Relaxed structures: Hg0.3125Mg0.6875S0.3125Te0.6875/Hg0.3125Mg0.6875S0.375Te0.625 on Zn0.25Cd0.75Te(001)

Each layer is strained to the substrate's lattice, and an alloy is one quasirandom cell.

A superlattice of the two layers (Hg13Mg35S17Te31), relaxed in r2SCAN:
96
Lattice="9.0764 0 0 0 9.0764 0 0 0 35.2855" pbc="T T T"
Mg 4.537 4.491 0.247
Mg 4.694 0.059 0.473
Mg 0.082 4.276 0.454
Hg 0.006 0.103 0.703
S 6.725 0.05 1.921
Te 6.796 4.577 1.851
Te 2.364 4.506 1.967
Te 2.41 0.051 2.139
Mg 6.773 7.059 3.281
Hg 6.728 2.243 3.501
Mg 2.302 6.754 3.595
Mg 2.305 2.349 3.692
Te 8.984 6.704 4.968
Te 4.639 6.729 5.087
Te 9.034 2.345 5.168
Te 4.559 2.333 5.29
Hg 0.066 8.979 6.595
Hg 4.541 8.995 6.781
Mg 4.759 4.601 6.934
Mg 8.863 4.616 6.851
Te 2.24 4.597 8.276
S 6.841 4.679 8.264
Te 6.893 8.994 8.314
Te 2.233 9.02 8.397
Hg 6.889 2.384 9.655
Mg 6.837 6.622 9.815
Mg 2.045 2.298 9.85
Mg 2.248 6.773 10.039
S 9.004 6.7 11.048
S 4.63 6.795 11.066
Te 4.54 2.274 11.189
S 9.047 2.32 11.158
Mg 9.017 4.534 12.264
Mg 4.598 4.758 12.453
Mg 4.821 8.851 12.462
Hg 8.895 8.991 12.513
Te 2.313 9.009 13.814
Te 2.219 4.624 13.857
Te 6.864 4.651 14.014
S 6.761 8.999 13.987
Mg 2.23 2.273 15.302
Hg 6.795 2.226 15.537
Mg 2.216 6.827 15.531
Mg 6.837 7.037 15.512
Te 4.396 2.228 17.009
Te 0.097 2.223 17.075
Te 4.5 6.84 17.097
Te 0.016 6.85 17.18
Mg 4.32 4.497 18.63
Mg 4.292 0.031 18.708
Mg 0.194 4.514 18.714
Mg 0.225 0.019 18.804
Te 6.763 0.063 20.038
S 2.294 4.412 20.047
Te 6.763 4.463 20.01
S 2.296 0.125 20.126
Mg 2.292 2.283 21.411
Hg 2.374 6.753 21.45
Mg 6.55 6.789 21.441
Mg 6.788 2.275 21.691
S 0.044 2.238 22.647
S 4.488 2.205 22.701
S 4.545 6.836 22.824
Te 9.019 6.828 22.792
Mg 4.537 0.016 23.889
Hg 0.006 4.334 24.127
Hg 4.578 4.385 24.212
Hg 9.057 0.204 24.333
Te 2.408 0.024 25.705
Te 6.649 0.08 25.79
Te 2.285 4.542 25.769
Te 6.823 4.476 25.869
Mg 2.282 6.852 27.316
Hg 2.334 2.257 27.413
Mg 6.799 6.848 27.383
Mg 6.571 2.254 27.581
Te 0.058 6.8 28.949
S 4.516 2.28 28.953
Te 9.065 2.274 28.964
Te 4.491 6.801 28.961
Mg 4.351 0.223 30.31
Mg 4.331 4.315 30.349
Mg 0.232 0.005 30.557
Mg 0.252 4.528 30.595
Te 6.758 0.084 31.743
S 2.366 0.16 31.771
Te 6.753 4.464 31.778
S 2.372 4.392 31.852
Hg 2.438 6.893 33.141
Mg 2.321 2.233 33.161
Mg 6.561 6.829 33.153
Mg 6.835 2.257 33.439
S 0.084 2.248 34.388
Te 9.062 6.781 34.44
S 4.523 2.217 34.47
S 4.581 6.858 34.579
